Relaxed surfaces of V2Al2O7 (P-1)

Miller indices refer to the conventional cell with roughly a = 5.3 Å, b = 6.9 Å, c = 6.6 Å, alpha = 64.7°, beta = 104.3°, gamma = 109.5°. A slab's termination, or an adsorbate's site, needn't be the most stable one. Unless it was free, the lattice is the bulk crystal's, which may come from another functional.

A (-121) slab (16 Al, 56 O and 16 V atoms, net moment 16 μB), relaxed in r2SCAN:
88
Lattice="7.5611 0 0 -0.9017 8.3874 0 0 0 27.87" pbc="T T F"
O 0.291 7.405 7.396
O 5.202 6.611 7.737
O 5.08 2.169 8.183
O 2.333 6.009 8.273
O 2.315 1.189 8.492
V 6.647 6.954 8.466
Al 1.78 7.781 8.516
O -0.419 4.996 8.57
Al 5.957 3.7 8.757
O 4.332 4.361 8.895
O 7.179 0.374 8.987
V 3.45 2.672 9.02
O 3.49 8.034 9.166
O 1.699 3.437 9.253
V 3.855 6.154 9.258
V 0.817 1.756 9.543
Al 1.131 5.159 9.541
Al 5.573 0.931 9.629
O 0.795 7.058 9.857
O 6.631 2.629 10.02
O 5.649 6.434 10.234
O 4.085 2.113 10.571
O 2.859 5.777 10.755
O 1.311 1.321 11.086
O 0.348 5.085 11.295
O 5.979 0.686 11.517
Al 1.334 6.832 11.658
Al 5.702 2.568 11.794
O 5.145 4.284 11.792
V 6.109 5.942 11.849
O 2.442 8.249 11.993
V 2.87 1.695 12.204
O 2.438 3.479 12.321
O -0.306 7.482 12.262
V 3.535 5.041 12.529
O -0.28 2.667 12.645
V 0.119 0.798 12.722
O 4.581 6.624 12.733
Al 0.76 4.137 12.875
Al 4.012 8.32 12.948
O 4.568 1.883 13.155
O 1.813 5.84 13.192
O 1.726 1.209 13.607
O 6.938 5.254 13.734
O 6.461 0.481 14.136
O 4.113 4.526 14.263
O 1.271 3.852 14.715
O 3.124 8.282 14.678
Al 0.925 5.802 14.922
Al 5.078 1.598 14.995
V 5.719 4.937 15.147
O 0.356 7.498 15.137
O 6.118 3.068 15.225
V 2.304 0.693 15.341
O 3.4 2.256 15.549
O 5.243 6.641 15.608
V 2.969 4.04 15.666
O 2.495 5.873 15.877
V 6.389 8.18 16.021
O 0.693 1.451 16.078
Al 0.136 3.167 16.076
Al 3.603 7.29 16.212
O -0.141 5.049 16.353
O 5.491 0.65 16.575
O 4.528 4.414 16.784
O 2.078 8.345 17.115
O 1.754 3.622 17.299
O -0.713 7.688 17.636
O 6.768 3.106 17.85
O 4.141 7.064 18.013
Al 0.265 4.803 18.241
Al 4.708 0.576 18.329
V 5.021 3.979 18.327
O 4.139 2.298 18.617
V 1.081 7.968 18.612
O 1.447 6.089 18.704
V 2.388 3.063 18.85
O 6.22 5.361 18.883
O 1.506 1.374 18.975
Al -0.119 2.035 19.113
O 6.258 0.738 19.3
O 3.523 4.545 19.378
Al 3.156 6.342 19.354
V 5.851 7.168 19.404
O 2.604 8.113 19.597
O 0.759 3.566 19.687
O -0.265 7.511 20.133
O 4.646 6.717 20.474

A (021) slab (16 Al, 56 O and 16 V atoms, net moment 16 μB), relaxed in r2SCAN:
88
Lattice="5.327 0 0 -0.7152 11.8935 0 0 0 28.1141" pbc="T T F"
O 4.524 6.876 7.464
O 4.562 9.911 7.461
O 1.676 6.275 7.998
O 3.776 4.169 8.24
V -0.212 5.436 8.22
Al 4.546 8.366 8.417
V -0.506 11.277 8.49
O 0.865 3.83 8.595
O 0.242 1.194 8.796
O 2.951 1.972 8.96
Al 4.749 2.775 8.979
O 1.186 11.164 9.165
O 0.722 8.536 9.338
Al 2.408 3.762 9.492
V 1.692 6.861 9.519
O 3.132 8.223 9.495
O 3.658 10.744 9.709
Al 2.065 9.696 9.754
O -0.047 6.032 9.911
V 1.951 1.029 10.089
O 2.674 5.451 10.324
O 4.303 3.382 10.647
O 1.864 2.827 11.06
O 3.449 0.773 11.242
O 0.785 0.292 11.443
V 4.174 5.207 11.385
O 2.227 9.876 11.533
V 3.827 11.234 11.586
O 4.715 9.575 11.951
Al 3.613 2.419 12.092
O 1.561 7.605 12.117
O 4.187 6.924 12.263
Al 3.307 8.461 12.271
O 0.469 4.961 12.356
Al 1.314 3.416 12.8
O 3.134 4.252 12.793
Al 0.961 9.472 12.835
O -0.106 2.266 12.911
V 0.486 6.642 13.214
O 2.408 1.872 13.426
O 3.763 11.606 13.438
V 0.797 0.715 13.49
O 1.078 11.103 13.692
O 2.79 9.076 13.889
O 0.379 8.431 14.225
O 2.091 6.404 14.422
V 3.087 4.898 14.625
O 1.476 3.742 14.688
O 4.734 5.901 14.676
V 2.683 10.865 14.9
O 3.99 3.348 15.203
O 0.75 1.362 15.321
Al 2.57 2.197 15.314
Al 2.208 8.035 15.28
O 3.416 0.652 15.758
Al -0.138 9.046 15.843
O 4.309 10.584 15.851
Al 0.271 3.195 16.022
O 1.609 9.902 15.997
O 3.781 7.933 16.163
V 4.67 6.273 16.528
O 0.942 7.631 16.581
V 5.037 0.407 16.729
O 3.1 5.322 16.671
O 0.435 4.841 16.872
O 2.021 2.786 17.054
O 4.908 2.232 17.467
O 1.21 0.162 17.79
V 1.934 4.585 18.025
O 3.216 11.476 18.203
O 4.838 6.763 18.405
Al 1.104 7.812 18.36
Al 1.476 1.851 18.622
O 0.038 9.284 18.619
V 1.477 10.646 18.595
O 2.447 8.971 18.776
O 1.983 6.343 18.95
Al 4.462 2.839 19.135
O 0.933 3.642 19.154
O 3.642 4.42 19.318
O 3.02 1.784 19.519
V 3.675 6.23 19.624
Al 3.95 9.141 19.697
V 4.096 0.178 19.895
O 0.108 1.445 19.874
O 1.494 11.232 20.116
O 3.934 7.597 20.653
O 3.972 10.631 20.65

A (011) slab (8 Al, 28 O and 8 V atoms, net moment 8 μB), relaxed in r2SCAN:
44
Lattice="5.327 0 0 0.7273 7.0713 0 0 0 25.6742" pbc="T T F"
O 0.226 0.341 7.519
O 1.432 2.973 7.96
O 4.102 2.515 8.113
V 0.347 1.692 8.576
V 2.943 3.648 8.617
O 2.275 5.46 8.672
Al 0.658 6.045 8.656
O 4.639 4.964 8.991
Al 3.506 6.438 9.537
O 1.836 0.892 9.641
O 4.462 0.208 9.727
O 0.3 2.677 10.403
O 2.975 3.449 10.52
Al 4.763 4.165 10.954
V 1.782 1.962 11.213
O 3.647 5.793 11.203
O 0.868 5.256 11.304
V 5.23 6.95 11.68
O 3.509 1.313 12.033
Al 2.417 4.714 12.109
O 0.829 0.674 12.151
O 4.226 3.908 12.769
O 1.828 3.163 12.905
O 5.225 6.398 13.523
Al 3.637 2.357 13.565
O 2.546 5.758 13.641
V 0.825 0.121 13.994
O 5.186 1.816 14.37
O 2.407 1.279 14.472
V 4.272 5.109 14.461
Al 1.292 2.906 14.72
O 3.079 3.622 15.154
O 5.754 4.394 15.271
O 1.592 6.863 15.948
O 4.218 6.18 16.034
Al 2.548 0.634 16.137
O 1.416 2.107 16.683
Al 5.396 1.026 17.018
O 3.779 1.611 17.002
V 3.111 3.423 17.057
V 5.707 5.379 17.098
O 1.952 4.556 17.561
O 4.623 4.098 17.714
O 5.828 6.731 18.155
